Relaxed crystal structures

K3Ag3As2 (I-43m), relaxed in r2SCAN:
{"group": "I-43m", "cell": {"a": 9.577}, "sites": [["K", "12d", 0.25, 0.5, 0], ["Ag", "12e", 0.2197, 0, 0], ["As", "8c", 0.1905, 0.1905, 0.1905]]}

Rb3Ag3As2 (R-3m), relaxed in r2SCAN:
{"group": "R-3m", "cell": {"a": 6.189, "c": 21.779}, "sites": [["Ag", "9e", 0.5, 0, 0], ["As", "6c", 0, 0, 0.2497], ["Rb", "6c", 0, 0, 0.0908], ["Rb", "3b", 0, 0, 0.5]]}
